Relaxed crystal structures

MgMnNi4 (F-43m), relaxed in r2SCAN:
{"group": "F-43m", "cell": {"a": 6.675}, "sites": [["Mn", "4a", 0, 0, 0], ["Mg", "4c", 0.25, 0.25, 0.25], ["Ni", "16e", 0.625, 0.625, 0.625]]}

MnNiCuAl (F-43m), relaxed in r2SCAN:
{"group": "F-43m", "cell": {"a": 5.831}, "sites": [["Mn", "4a", 0, 0, 0], ["Al", "4b", 0.5, 0.5, 0.5], ["Ni", "4c", 0.25, 0.25, 0.25], ["Cu", "4d", 0.75, 0.75, 0.75]]}

MnNiAs (F-43m), relaxed in r2SCAN:
{"group": "F-43m", "cell": {"a": 5.607}, "sites": [["Mn", "4a", 0, 0, 0], ["As", "4b", 0.5, 0.5, 0.5], ["Ni", "4c", 0.25, 0.25, 0.25]]}

MnNiP (F-43m), relaxed in r2SCAN:
{"group": "F-43m", "cell": {"a": 5.443}, "sites": [["Mn", "4a", 0, 0, 0], ["P", "4b", 0.5, 0.5, 0.5], ["Ni", "4c", 0.25, 0.25, 0.25]]}

LiMnNiSi (F-43m), relaxed in r2SCAN:
{"group": "F-43m", "cell": {"a": 5.708}, "sites": [["Mn", "4a", 0, 0, 0], ["Si", "4b", 0.5, 0.5, 0.5], ["Ni", "4c", 0.25, 0.25, 0.25], ["Li", "4d", 0.75, 0.75, 0.75]]}

MgMnNiAl (F-43m), relaxed in r2SCAN:
{"group": "F-43m", "cell": {"a": 6.075}, "sites": [["Mn", "4a", 0, 0, 0], ["Al", "4b", 0.5, 0.5, 0.5], ["Ni", "4c", 0.25, 0.25, 0.25], ["Mg", "4d", 0.75, 0.75, 0.75]]}

Mn2NiGa (F-43m), relaxed in r2SCAN:
{"group": "F-43m", "cell": {"a": 5.916}, "sites": [["Mn", "4a", 0, 0, 0], ["Ga", "4b", 0.5, 0.5, 0.5], ["Ni", "4c", 0.25, 0.25, 0.25], ["Mn", "4d", 0.75, 0.75, 0.75]]}

MnNiCuSi (F-43m), relaxed in r2SCAN:
{"group": "F-43m", "cell": {"a": 5.732}, "sites": [["Mn", "4a", 0, 0, 0], ["Si", "4b", 0.5, 0.5, 0.5], ["Ni", "4c", 0.25, 0.25, 0.25], ["Cu", "4d", 0.75, 0.75, 0.75]]}

MnNiSi (F-43m), relaxed in r2SCAN:
{"group": "F-43m", "cell": {"a": 5.452}, "sites": [["Mn", "4a", 0, 0, 0], ["Si", "4b", 0.5, 0.5, 0.5], ["Ni", "4c", 0.25, 0.25, 0.25]]}

LiMnNiGe (F-43m), relaxed in r2SCAN:
{"group": "F-43m", "cell": {"a": 5.814}, "sites": [["Mn", "4a", 0, 0, 0], ["Ge", "4b", 0.5, 0.5, 0.5], ["Ni", "4c", 0.25, 0.25, 0.25], ["Li", "4d", 0.75, 0.75, 0.75]]}

MnNi4In (F-43m), relaxed in r2SCAN:
{"group": "F-43m", "cell": {"a": 6.734}, "sites": [["Mn", "4a", 0, 0, 0], ["In", "4c", 0.25, 0.25, 0.25], ["Ni", "16e", 0.625, 0.625, 0.625]]}

MnNi4Sb (F-43m), relaxed in r2SCAN:
{"group": "F-43m", "cell": {"a": 6.742}, "sites": [["Mn", "4a", 0, 0, 0], ["Sb", "4c", 0.25, 0.25, 0.25], ["Ni", "16e", 0.6255, 0.6255, 0.6255]]}

MnNiCuSb (F-43m), relaxed in r2SCAN:
{"group": "F-43m", "cell": {"a": 6.137}, "sites": [["Mn", "4a", 0, 0, 0], ["Sb", "4b", 0.5, 0.5, 0.5], ["Ni", "4c", 0.25, 0.25, 0.25], ["Cu", "4d", 0.75, 0.75, 0.75]]}

LiMnNiSi (P4/nmm), relaxed in r2SCAN:
{"group": "P4/nmm", "origin": 2, "cell": {"a": 4.121, "c": 5.719}, "sites": [["Li", "2a", 0.75, 0.25, 0], ["Ni", "2b", 0.75, 0.25, 0.5], ["Mn", "2c", 0.25, 0.25, 0.2547], ["Si", "2c", 0.25, 0.25, 0.7251]]}
